Relaxed structures: P21/c Ba2Bi2O5(100) on R-3 BaSnF6(11-20)

2 cells of Ba2Bi2O5(100) on 3 of BaSnF6(11-20), with [010] along [0001]; the film is strained by +4.4% and −3.0% in the plane and +0.2% along its normal. The learned potential PET-MAD placed the film on the substrate, for up to three pairs of terminations. DFT then relaxed up to 6 Å on each side of the interface, with the rest of the substrate held and the rest of the film rigid, and the same atoms of each slab alone.

The strained slab of P21/c Ba2Bi2O5(100) alone (24 Ba, 24 Bi and 60 O atoms), relaxed in r2SCAN+rVV10:
108
Lattice="3.6585 6.3382 0 -10.9806 6.3382 0 0 0 34.56" pbc="T T F"
O 1.296 6.047 6.809
O -4.196 9.221 6.811
Bi -0.621 6.771 7.225
Bi -6.115 9.941 7.226
Bi 1 3.804 7.372
Bi -4.487 6.977 7.374
O -0.508 5.002 8.474
O -5.997 8.173 8.476
O 0.353 2.236 8.697
O -5.134 5.406 8.695
O -2.864 7.118 8.683
O 0.072 8.053 8.664
O -8.355 10.28 8.678
O -5.427 11.227 8.663
Ba 2.431 6.663 9.067
Ba -3.064 9.839 9.068
Ba -2.87 4.121 9.189
Ba -8.361 7.293 9.189
Ba 0.468 3.471 10.999
Ba -5.02 6.64 10.999
Ba -0.991 7.29 10.966
Ba -6.481 10.458 10.968
O -2.576 5.367 11.445
O 1.31 5.846 11.381
O -8.068 8.537 11.445
O -4.181 9.015 11.382
O -2.036 2.435 11.512
O -4.973 3.64 11.456
O -7.526 5.603 11.51
O -10.463 6.809 11.456
Bi -3.41 4.04 12.784
Bi -8.901 7.209 12.784
Bi 2.056 7.159 12.783
Bi -3.435 10.329 12.783
O 0.915 2.576 13.675
O -4.575 5.745 13.675
O -0.006 7.324 13.671
O -5.496 10.493 13.671
Bi -0.268 4.285 14.548
Bi -5.758 7.454 14.548
Bi -2.081 7.503 14.553
Bi -7.572 10.672 14.553
O -1.136 2.991 15.895
O 1.304 4.656 15.887
O -1.61 5.961 15.891
O -6.627 6.16 15.895
O -4.186 7.825 15.887
O -1.373 8.899 15.894
O -7.1 9.13 15.891
O -6.864 12.068 15.894
Ba -4.1 4.859 16.339
Ba 1.002 7.366 16.341
Ba -9.591 8.028 16.339
Ba -4.488 10.536 16.341
Ba -0.802 4.172 18.221
Ba -6.292 7.341 18.221
Ba -2.248 8.006 18.222
Ba -7.738 11.175 18.222
O -0.716 1.208 18.671
O -3.297 3.07 18.668
O -6.207 4.377 18.671
O -3.77 6.046 18.664
O -8.787 6.239 18.668
O 0.131 6.468 18.666
O -9.261 9.215 18.664
O -5.359 9.637 18.666
Bi 0.858 1.576 20.009
Bi -4.633 4.745 20.009
Bi 0.834 7.865 20.008
Bi -4.657 11.034 20.008
O -0.307 3.282 20.9
O -5.798 6.451 20.9
O -1.228 8.029 20.896
O -6.719 11.198 20.896
Bi -1.49 4.99 21.773
Bi 2.187 5.04 21.778
Bi -6.98 8.16 21.773
Bi -3.304 8.209 21.778
O 0.124 5.428 23.046
O -5.366 8.597 23.046
O 2.926 6.426 23.121
O -2.868 6.651 23.103
O -2.565 9.595 23.121
O -8.358 9.82 23.103
O -2.262 3.688 23.179
O -7.752 6.857 23.179
Ba 0.137 2.421 23.606
Ba -5.354 5.59 23.606
Ba -0.238 8.115 23.566
Ba -5.728 11.284 23.566
Ba 2.006 5.539 25.385
Ba -3.484 8.708 25.385
Ba -2.108 5.065 25.507
Ba -7.598 8.234 25.507
O 0.283 3.707 25.911
O -4.555 3.864 25.898
O -5.207 6.876 25.911
O -10.046 7.033 25.898
O -1.238 7.386 25.887
O -6.728 10.555 25.887
O -2.076 1.685 26.098
O -7.566 4.854 26.098
Bi -3.862 2.389 27.207
Bi -9.352 5.558 27.207
Bi -0.482 2.467 27.354
Bi -5.973 5.636 27.354
O -2.053 3.777 27.761
O -7.543 6.946 27.761
